Relaxed structures from a DFT study of atomic Cl adsorbed on amorphous InGaZnO4 with 6.9 OH per nm²

They can include metastable forms and reference structures, such as a clean host or a free molecule. Learned potentials proposed many of the starting structures, and made any amorphous part.

A slab (ClGa12H14In12O55Zn12, net moment 1 μB), relaxed in r2SCAN+rVV10 with the first 49 atoms held:
106
Lattice="10.829 0 0 0.3179 10.7511 0 0 0 29" pbc="T T F"
H 6.159 1.301 5.038
H 9.985 6.903 5
O 6.706 1.677 5.732
H 1.831 8.44 5.737
O 10.09 6.826 5.95
H 6.772 5.285 6.134
O 8.868 9.608 6.05
O 2.513 8.651 6.381
H 3.297 10.146 6.561
Zn 3.717 7.121 6.902
Zn 6.086 3.032 7.03
O 6.423 4.947 6.963
O 2.601 5.678 7.016
In 7.698 0.346 7.124
Zn 0.766 6.134 7.088
Ga 9.493 8.29 7.071
O 3.888 10.652 7.162
O 5.386 7.717 7.442
O 4.489 2.702 8.114
O 0.259 7.92 8.051
O 1.716 3.176 8.243
Zn 1.709 9.127 8.236
Ga 4.83 9.322 8.173
O 7.258 2.042 8.269
In 2.622 1.39 8.402
H 9.552 5.044 8.396
O 10.501 5.272 8.447
O 8.415 7.617 8.45
O 6.345 10.305 8.376
In 3.377 4.463 8.578
In 6.727 6.307 8.645
O 9.246 10.389 8.787
O 0.994 0.127 8.881
O 3.435 8.629 9.243
In 5.629 1.426 9.6
O 8.09 4.944 9.619
O 4.987 5.459 9.582
Ga 10.218 0.599 9.681
O 9.913 2.411 9.734
Zn 8.079 2.971 9.749
In 10.23 7.105 9.838
In 7.68 9.351 9.783
In 0.573 3.853 9.89
O 3.678 0.929 10.12
O 2.184 5.177 10.183
Zn 4.381 7.154 10.381
O 6.287 7.765 10.385
O 6.467 2.804 10.964
Zn 2.419 8.977 10.968
O 0.583 8.511 10.834
O 6.617 0.105 10.981
O 1.531 2.323 11.159
O 10.375 5.491 11.195
Zn 5.693 4.589 11.307
O 8.806 8.314 11.4
O 9.945 0.313 11.495
Ga 8.661 4.923 11.51
Ga 2.988 1.156 11.852
O 3.297 7.336 11.893
Ga 7.164 7.568 12.092
Ga 10.312 9.313 12.087
O 7.167 5.742 12.197
O 8.804 3.232 12.305
In 2.305 5.445 12.281
O 3.081 10.092 12.343
In 10.605 2.125 12.407
In 6.613 1.352 12.592
O 4.226 4.603 12.605
O 4.473 1.644 12.869
O 6.044 8.588 13.124
Zn 4.153 8.55 13.164
O 1.638 1.37 13.281
O 0.955 4.12 13.443
Ga 4.691 3.259 13.742
O 11.015 9.519 13.743
O 6.536 3.067 13.91
O 1.392 6.612 13.85
O 7.447 0.171 14.141
Zn 1.974 10.289 14.089
Ga 8.4 3.376 14.261
O 9.138 5.055 14.327
H 1.899 7.314 14.308
O 8.389 8.005 14.293
O 9.984 2.131 14.431
Ga 7.054 9.275 14.518
Ga 0.187 5.424 14.688
O 3.006 8.699 14.739
In 1.357 2.616 14.978
Zn 10.259 8.489 15.096
O 3.502 3.209 15.196
Ga 8.452 6.453 15.345
Zn 8.781 0.899 15.362
H 3.527 8.837 15.539
O 1.596 0.671 15.793
H 3.553 3.981 15.771
O 10.244 6.758 15.863
O 6.007 9.033 15.985
O 8.138 2.677 16.052
O 0.873 4.32 16.133
H 0.86 0.363 16.34
H 7.21 2.773 16.292
O 6.972 6.098 16.272
H 6.486 6.926 16.401
H 6.202 9.633 16.71
Cl 9.803 10.09 16.82
H 0.314 4.33 16.916

A slab (ClGa12H14In12O55Zn12, net moment 1 μB), relaxed in r2SCAN+rVV10 with the first 49 atoms held:
106
Lattice="10.829 0 0 0.3179 10.7511 0 0 0 29" pbc="T T F"
H 6.159 1.301 5.038
H 9.985 6.903 5
O 6.706 1.677 5.732
H 1.831 8.44 5.737
O 10.09 6.826 5.95
H 6.772 5.285 6.134
O 8.868 9.608 6.05
O 2.513 8.651 6.381
H 3.297 10.146 6.561
Zn 3.717 7.121 6.902
Zn 6.086 3.032 7.03
O 6.423 4.947 6.963
O 2.601 5.678 7.016
In 7.698 0.346 7.124
Zn 0.766 6.134 7.088
Ga 9.493 8.29 7.071
O 3.888 10.652 7.162
O 5.386 7.717 7.442
O 4.489 2.702 8.114
O 0.259 7.92 8.051
O 1.716 3.176 8.243
Zn 1.709 9.127 8.236
Ga 4.83 9.322 8.173
O 7.258 2.042 8.269
In 2.622 1.39 8.402
H 9.552 5.044 8.396
O 10.501 5.272 8.447
O 8.415 7.617 8.45
O 6.345 10.305 8.376
In 3.377 4.463 8.578
In 6.727 6.307 8.645
O 9.246 10.389 8.787
O 0.994 0.127 8.881
O 3.435 8.629 9.243
In 5.629 1.426 9.6
O 8.09 4.944 9.619
O 4.987 5.459 9.582
Ga 10.218 0.599 9.681
O 9.913 2.411 9.734
Zn 8.079 2.971 9.749
In 10.23 7.105 9.838
In 7.68 9.351 9.783
In 0.573 3.853 9.89
O 3.678 0.929 10.12
O 2.184 5.177 10.183
Zn 4.381 7.154 10.381
O 6.287 7.765 10.385
O 6.467 2.804 10.964
Zn 2.419 8.977 10.968
O 0.584 8.494 10.881
O 6.6 0.1 10.95
O 1.574 2.316 11.156
O 10.4 5.464 11.16
Zn 5.7 4.592 11.272
O 8.8 8.309 11.373
O 9.992 0.322 11.507
Ga 8.694 4.952 11.616
Ga 3.005 1.136 11.865
O 3.303 7.329 11.903
Ga 7.157 7.575 12.149
Ga 10.264 9.314 12.071
O 8.756 3.134 12.209
O 7.104 5.737 12.159
In 2.345 5.429 12.261
In 10.618 2.184 12.374
O 3.036 10.085 12.371
In 6.658 1.34 12.554
O 4.252 4.561 12.619
O 4.49 1.613 12.887
O 5.988 8.649 13.131
Zn 4.118 8.548 13.189
O 1.588 1.364 13.288
O 0.973 4.069 13.37
O 9.185 5.139 13.737
Ga 4.742 3.225 13.755
O 1.318 6.62 13.766
O 10.828 9.579 13.806
O 7.625 0.033 13.858
O 6.586 2.94 14.016
O 8.275 7.82 14.096
Zn 1.881 10.269 14.075
Ga 8.417 3.41 14.165
H 1.83 7.298 14.259
O 9.86 2.163 14.456
Ga 10.942 5.403 14.513
Ga 7.117 9.258 14.469
Zn 9.309 0.353 14.731
O 2.878 8.661 14.72
In 1.39 2.629 14.97
Ga 8.289 6.16 15.096
Zn 10.068 8.349 15.126
O 3.515 3.199 15.197
H 3.26 8.742 15.599
O 1.426 0.664 15.78
H 3.608 3.955 15.789
Cl 6.138 6.307 15.784
O 10.015 6.576 15.755
O 8.293 4.261 15.899
O 0.745 4.322 16.025
O 6.695 9.521 16.201
O 9.763 9.936 16.271
H 0.718 0.379 16.373
H 7.475 4.062 16.366
H 6.37 8.696 16.579
H 10.888 4.303 16.704
H 8.923 9.887 16.75

A slab (ClGa12H14In12O55Zn12, net moment 1 μB), relaxed in r2SCAN+rVV10 with the first 49 atoms held:
106
Lattice="10.829 0 0 0.3179 10.7511 0 0 0 29" pbc="T T F"
H 6.159 1.301 5.038
H 9.985 6.903 5
O 6.706 1.677 5.732
H 1.831 8.44 5.737
O 10.09 6.826 5.95
H 6.772 5.285 6.134
O 8.868 9.608 6.05
O 2.513 8.651 6.381
H 3.297 10.146 6.561
Zn 3.717 7.121 6.902
Zn 6.086 3.032 7.03
O 6.423 4.947 6.963
O 2.601 5.678 7.016
In 7.698 0.346 7.124
Zn 0.766 6.134 7.088
Ga 9.493 8.29 7.071
O 3.888 10.652 7.162
O 5.386 7.717 7.442
O 4.489 2.702 8.114
O 0.259 7.92 8.051
O 1.716 3.176 8.243
Zn 1.709 9.127 8.236
Ga 4.83 9.322 8.173
O 7.258 2.042 8.269
In 2.622 1.39 8.402
H 9.552 5.044 8.396
O 10.501 5.272 8.447
O 8.415 7.617 8.45
O 6.345 10.305 8.376
In 3.377 4.463 8.578
In 6.727 6.307 8.645
O 9.246 10.389 8.787
O 0.994 0.127 8.881
O 3.435 8.629 9.243
In 5.629 1.426 9.6
O 8.09 4.944 9.619
O 4.987 5.459 9.582
Ga 10.218 0.599 9.681
O 9.913 2.411 9.734
Zn 8.079 2.971 9.749
In 10.23 7.105 9.838
In 7.68 9.351 9.783
In 0.573 3.853 9.89
O 3.678 0.929 10.12
O 2.184 5.177 10.183
Zn 4.381 7.154 10.381
O 6.287 7.765 10.385
O 6.467 2.804 10.964
Zn 2.419 8.977 10.968
O 0.581 8.526 10.813
O 6.608 0.098 10.975
O 1.538 2.336 11.169
O 10.38 5.504 11.198
Zn 5.688 4.585 11.312
O 8.803 8.312 11.398
O 9.94 0.323 11.496
Ga 8.66 4.944 11.487
Ga 2.983 1.165 11.854
O 3.29 7.327 11.893
Ga 7.161 7.569 12.097
Ga 10.308 9.316 12.075
O 7.167 5.742 12.201
O 8.813 3.266 12.28
In 2.31 5.425 12.294
O 3.074 10.1 12.341
In 10.603 2.141 12.405
In 6.613 1.333 12.586
O 4.236 4.583 12.631
O 4.477 1.639 12.873
O 6.029 8.584 13.12
Zn 4.139 8.545 13.167
O 1.623 1.371 13.299
O 0.921 4.103 13.462
O 11.031 9.478 13.715
Ga 4.708 3.24 13.77
O 6.567 3.033 13.924
O 1.452 6.546 13.912
O 7.462 0.151 14.111
Zn 1.956 10.29 14.081
Ga 8.392 3.37 14.219
H 1.907 7.303 14.333
O 8.371 7.998 14.301
O 9.881 2.13 14.413
O 9.113 5.035 14.416
Ga 7.045 9.273 14.509
Ga 0.178 5.421 14.727
O 2.996 8.712 14.738
In 1.343 2.61 14.997
Zn 10.245 8.535 15.133
O 3.497 3.162 15.203
Zn 8.811 0.793 15.363
Ga 8.447 6.472 15.389
H 3.5 8.836 15.551
O 1.456 0.648 15.796
H 3.642 3.82 15.892
O 10.249 6.784 15.87
O 6.043 9.12 16.018
H 0.63 0.321 16.198
O 0.815 4.279 16.171
O 10.01 10.12 16.32
O 6.994 6.209 16.382
H 6.544 7.055 16.517
Cl 8.023 2.606 16.603
H 6.041 9.915 16.559
H 0.186 4.217 16.898
H 9.697 9.966 17.216

A slab (ClGa12H14In12O55Zn12, net moment 1 μB), relaxed in r2SCAN+rVV10 with the first 49 atoms held:
106
Lattice="10.829 0 0 0.3179 10.7511 0 0 0 29" pbc="T T F"
H 6.159 1.301 5.038
H 9.985 6.903 5
O 6.706 1.677 5.732
H 1.831 8.44 5.737
O 10.09 6.826 5.95
H 6.772 5.285 6.134
O 8.868 9.608 6.05
O 2.513 8.651 6.381
H 3.297 10.146 6.561
Zn 3.717 7.121 6.902
Zn 6.086 3.032 7.03
O 6.423 4.947 6.963
O 2.601 5.678 7.016
In 7.698 0.346 7.124
Zn 0.766 6.134 7.088
Ga 9.493 8.29 7.071
O 3.888 10.652 7.162
O 5.386 7.717 7.442
O 4.489 2.702 8.114
O 0.259 7.92 8.051
O 1.716 3.176 8.243
Zn 1.709 9.127 8.236
Ga 4.83 9.322 8.173
O 7.258 2.042 8.269
In 2.622 1.39 8.402
H 9.552 5.044 8.396
O 10.501 5.272 8.447
O 8.415 7.617 8.45
O 6.345 10.305 8.376
In 3.377 4.463 8.578
In 6.727 6.307 8.645
O 9.246 10.389 8.787
O 0.994 0.127 8.881
O 3.435 8.629 9.243
In 5.629 1.426 9.6
O 8.09 4.944 9.619
O 4.987 5.459 9.582
Ga 10.218 0.599 9.681
O 9.913 2.411 9.734
Zn 8.079 2.971 9.749
In 10.23 7.105 9.838
In 7.68 9.351 9.783
In 0.573 3.853 9.89
O 3.678 0.929 10.12
O 2.184 5.177 10.183
Zn 4.381 7.154 10.381
O 6.287 7.765 10.385
O 6.467 2.804 10.964
Zn 2.419 8.977 10.968
O 0.578 8.505 10.866
O 6.578 0.086 10.951
O 1.532 2.401 11.137
O 10.393 5.519 11.207
Zn 5.681 4.574 11.269
Ga 8.659 4.991 11.437
O 8.787 8.317 11.388
O 9.97 0.341 11.509
Ga 2.906 1.276 11.825
O 3.284 7.323 11.916
Ga 10.267 9.33 12.059
O 8.87 3.296 12.176
O 7.154 5.721 12.197
Ga 7.156 7.569 12.159
In 2.274 5.393 12.257
O 2.92 10.202 12.306
In 10.688 2.18 12.41
O 4.176 4.488 12.505
In 6.476 1.246 12.592
O 4.408 1.657 12.895
O 5.949 8.542 13.185
O 1.603 1.326 13.402
O 0.929 4.001 13.518
Zn 4.187 7.855 13.554
O 1.184 6.559 13.7
Ga 4.684 3.278 13.769
O 10.824 9.627 13.783
O 7.793 10.749 13.921
O 6.551 2.935 14.006
Ga 8.349 3.324 13.981
O 8.327 7.805 14.146
Zn 1.925 10.295 14.09
H 1.692 7.262 14.159
O 9.723 2.103 14.414
O 9.069 4.902 14.502
Ga 7.075 9.172 14.533
Zn 9.205 0.308 14.718
Ga 10.967 5.324 14.703
O 2.745 8.656 14.676
In 1.443 2.55 15.09
Cl 4.508 6.141 15.137
Zn 10.256 8.412 15.147
O 3.527 3.178 15.245
Ga 8.439 6.405 15.387
H 2.983 8.614 15.609
H 3.552 4.045 15.682
O 1.349 0.594 15.874
O 10.249 6.687 15.855
O 0.868 4.261 16.156
O 6.715 9.274 16.287
O 9.792 9.96 16.288
H 6.354 6.158 16.36
H 0.636 0.311 16.464
O 7.24 6.352 16.704
H 6.694 8.381 16.667
H 8.971 9.832 16.785
H 0.435 4.35 17.01

A slab (Ga12H14In12O55Zn12), relaxed in r2SCAN+rVV10 with the first 49 atoms held:
105
Lattice="10.829 0 0 0.3179 10.7511 0 0 0 29" pbc="T T F"
H 6.159 1.301 5.038
H 9.985 6.903 5
O 6.706 1.677 5.732
H 1.831 8.44 5.737
O 10.09 6.826 5.95
H 6.772 5.285 6.134
O 8.868 9.608 6.05
O 2.513 8.651 6.381
H 3.297 10.146 6.561
Zn 3.717 7.121 6.902
Zn 6.086 3.032 7.03
O 6.423 4.947 6.963
O 2.601 5.678 7.016
In 7.698 0.346 7.124
Zn 0.766 6.134 7.088
Ga 9.493 8.29 7.071
O 3.888 10.652 7.162
O 5.386 7.717 7.442
O 4.489 2.702 8.114
O 0.259 7.92 8.051
O 1.716 3.176 8.243
Zn 1.709 9.127 8.236
Ga 4.83 9.322 8.173
O 7.258 2.042 8.269
In 2.622 1.39 8.402
H 9.552 5.044 8.396
O 10.501 5.272 8.447
O 8.415 7.617 8.45
O 6.345 10.305 8.376
In 3.377 4.463 8.578
In 6.727 6.307 8.645
O 9.246 10.389 8.787
O 0.994 0.127 8.881
O 3.435 8.629 9.243
In 5.629 1.426 9.6
O 8.09 4.944 9.619
O 4.987 5.459 9.582
Ga 10.218 0.599 9.681
O 9.913 2.411 9.734
Zn 8.079 2.971 9.749
In 10.23 7.105 9.838
In 7.68 9.351 9.783
In 0.573 3.853 9.89
O 3.678 0.929 10.12
O 2.184 5.177 10.183
Zn 4.381 7.154 10.381
O 6.287 7.765 10.385
O 6.467 2.804 10.964
Zn 2.419 8.977 10.968
O 0.552 8.503 10.907
O 6.59 0.077 10.979
O 1.522 2.337 11.108
O 10.406 5.507 11.179
Zn 5.698 4.577 11.276
O 9.956 0.338 11.531
Ga 8.701 4.951 11.501
O 8.753 8.309 11.497
Ga 2.878 1.187 11.861
O 3.332 7.34 11.905
Ga 7.085 7.53 12.049
Ga 10.269 9.34 12.117
O 8.835 3.229 12.23
O 7.168 5.71 12.208
In 2.371 5.434 12.25
O 3.035 10.111 12.325
In 10.712 2.205 12.431
In 6.607 1.305 12.587
O 4.3 4.617 12.657
O 4.449 1.627 12.873
O 6.025 8.417 13.23
Zn 4.113 8.651 13.155
O 1.55 1.305 13.443
O 1.075 4.07 13.457
Ga 4.722 3.218 13.736
O 1.423 6.644 13.78
O 10.724 9.59 13.894
O 7.473 0.01 14.031
O 6.592 2.953 14.002
O 9.311 5.187 13.957
Ga 8.39 3.516 14.112
Zn 1.848 10.272 14.197
H 1.939 7.322 14.268
O 9.737 2.24 14.531
Ga 0.298 5.408 14.595
Ga 6.885 9.273 14.627
Zn 9.234 0.402 14.744
O 2.928 8.716 14.745
In 1.459 2.56 15.064
O 8.119 7.985 15.104
O 3.599 3.204 15.255
Ga 8.572 6.249 15.308
Zn 10.147 8.481 15.417
H 3.496 8.909 15.505
H 3.534 4.065 15.684
O 5.556 9.597 15.824
O 7.786 4.678 15.906
O 10.309 6.639 15.881
O 1.421 0.694 16.021
H 5.449 10.537 16.001
O 0.966 4.333 16.09
H 6.873 4.612 16.196
O 9.973 10.169 16.415
H 0.648 0.456 16.553
H 0.463 4.434 16.903
H 9.311 10.16 17.111
